Relaxed surfaces of Mg2Sn3S2Se6 (P213)

Miller indices refer to the conventional cell with roughly a = 10.9 Å. A slab's termination, or an adsorbate's site, needn't be the most stable one. Unless it was free, the lattice is the bulk crystal's, which may come from another functional.

A (100) slab (8 Mg, 8 S, 24 Se and 12 Sn atoms), relaxed in r2SCAN+rVV10:
52
Lattice="10.9173 0 0 0 10.9173 0 0 0 22.8121" pbc="T T F"
Se 1.549 6.846 6.907
Se 4.031 9.463 6.996
S 7.001 1.605 7.098
Se 9.434 4.011 7.09
Se 6.645 6.624 7.124
Se 9.554 9.736 7.251
Se 1.273 1.417 7.377
S 4.204 4.123 7.533
Mg 1.441 9.519 7.518
Sn 4.037 6.905 7.626
Sn 9.535 1.445 7.67
Sn 6.788 4.053 7.709
Mg 5.506 0.084 8.396
Mg 0.234 5.396 8.581
Mg 6.775 6.769 9.941
Sn 9.631 9.576 9.92
Sn 1.355 1.284 10.014
Se 9.511 6.875 10.041
Se 6.939 9.487 10.011
S 9.639 1.294 10.141
Se 4.045 1.43 10.132
Sn 4.149 4.138 10.071
S 1.495 3.952 10.197
Se 4.052 6.79 10.189
Se 1.329 9.556 10.172
Se 6.821 4.075 10.257
Se 6.865 1.332 12.623
Se 9.589 4.097 12.64
S 9.422 9.411 12.615
Se 4.097 9.534 12.555
S 1.278 6.752 12.671
Se 6.872 6.888 12.68
Sn 6.768 9.596 12.741
Se 1.407 1.416 12.771
Se 3.979 4.028 12.801
Sn 9.563 6.743 12.798
Mg 4.143 1.311 12.871
Sn 1.287 4.117 12.893
Mg 10.683 10.854 14.231
Mg 5.412 5.543 14.416
Sn 1.382 6.904 15.142
Sn 4.129 9.512 15.103
Sn 6.88 1.447 15.186
Mg 9.476 4.06 15.294
S 6.713 9.582 15.279
Se 9.644 6.876 15.435
Se 1.363 4.277 15.561
Se 4.272 1.166 15.688
S 3.917 7.064 15.714
Se 1.483 9.47 15.722
Se 6.886 4.004 15.816
Se 9.368 1.388 15.905

A (111) slab (16 Mg, 16 S, 48 Se and 24 Sn atoms), relaxed in r2SCAN+rVV10 with the first 36 atoms held:
104
Lattice="15.4394 0 0 7.7197 13.3709 0 0 0 27.6758" pbc="T T F"
Mg 0 0 12.499
Sn 7.694 0.004 12.486
Sn 3.876 6.706 12.486
Sn 11.589 6.662 12.486
Mg 7.72 4.457 13.205
Mg 15.598 4.548 13.463
Mg 11.58 10.96 13.463
Mg 19.141 11.234 13.463
Se 7.726 2.099 14.213
Se 15.452 2.11 14.244
Se 11.563 2.161 14.169
Se 3.81 2.277 14.169
Se 5.674 5.631 14.213
Se 9.759 5.642 14.213
Se 13.413 5.649 14.234
Se 19.28 8.791 14.234
Se 7.787 8.933 14.169
Se 9.54 12.305 14.244
Se 13.625 12.301 14.234
Se 21.326 12.327 14.244
S 17.584 5.695 14.274
S 11.58 8.666 14.274
S 15.439 8.914 14.315
S 17.154 12.381 14.274
Sn 2.043 1.168 15.781
Mg 5.699 1.167 15.799
Sn 9.737 1.194 15.807
Sn 13.406 1.185 15.781
Sn 3.885 4.341 15.807
Mg 11.58 4.352 15.799
Sn 9.537 7.836 15.807
Sn 13.613 7.841 15.823
Mg 5.881 7.852 15.799
Sn 17.282 7.869 15.823
Sn 7.71 11.017 15.781
Sn 15.423 11.032 15.823
Se 13.634 3.447 7.837
Se 21.077 10.084 7.837
Se 11.607 13.211 7.837
S 0 0 7.889
Se 19.235 6.626 7.912
Se 11.56 6.771 7.912
Se 15.523 13.345 7.912
Se 5.734 3.35 7.963
Se 9.671 3.291 7.963
Se 7.754 6.73 7.963
S 17.34 3.46 8.053
S 9.766 9.995 8.053
S 19.213 13.287 8.053
Mg 3.705 2.074 9.082
Mg 11.791 2.171 9.082
Mg 7.664 9.126 9.082
Sn 7.682 2.23 9.345
Sn 15.423 2.21 9.271
Sn 9.667 5.538 9.345
Sn 5.81 5.603 9.345
Sn 9.641 12.28 9.271
Sn 21.253 12.252 9.271
Mg 13.28 5.439 9.515
Mg 19.529 8.781 9.515
Mg 13.51 12.522 9.515
Sn 17.639 5.376 9.621
Sn 11.275 8.778 9.621
Sn 17.404 12.588 9.621
S 7.72 4.457 10.792
Se 1.893 1.115 10.895
Se 13.527 1.082 10.895
Se 15.438 4.517 10.884
Se 11.632 11.113 10.884
Se 19.248 11.111 10.884
Se 7.739 11.174 10.895
Se 17.408 7.695 10.958
Se 13.4 7.819 10.958
Se 15.511 11.228 10.958
S 9.53 1.197 11.099
Se 5.85 1.293 11.095
Se 11.394 4.42 11.095
S 3.992 4.519 11.099
Se 5.915 7.658 11.095
S 9.638 7.654 11.099
S 0 0 17.123
S 17.326 3.308 17.157
Se 19.218 6.627 17.224
Se 11.569 6.785 17.224
S 9.641 10.084 17.157
Se 15.531 13.33 17.224
S 19.351 13.35 17.157
Se 13.63 3.311 17.31
Se 15.435 6.623 17.337
Se 13.457 10.063 17.337
Se 17.426 10.056 17.337
Se 21.196 10.148 17.31
Se 11.492 13.283 17.31
Se 9.85 3.154 17.71
Se 5.526 3.264 17.71
Se 7.783 6.953 17.71
Mg 15.439 8.914 18.39
Sn 11.946 1.934 18.686
Sn 3.421 2.059 18.686
Sn 7.792 9.378 18.686
Mg 0 0 19.66
Se 13.088 0.978 20.643
Se 2.023 1.548 20.643
Se 8.049 10.846 20.643
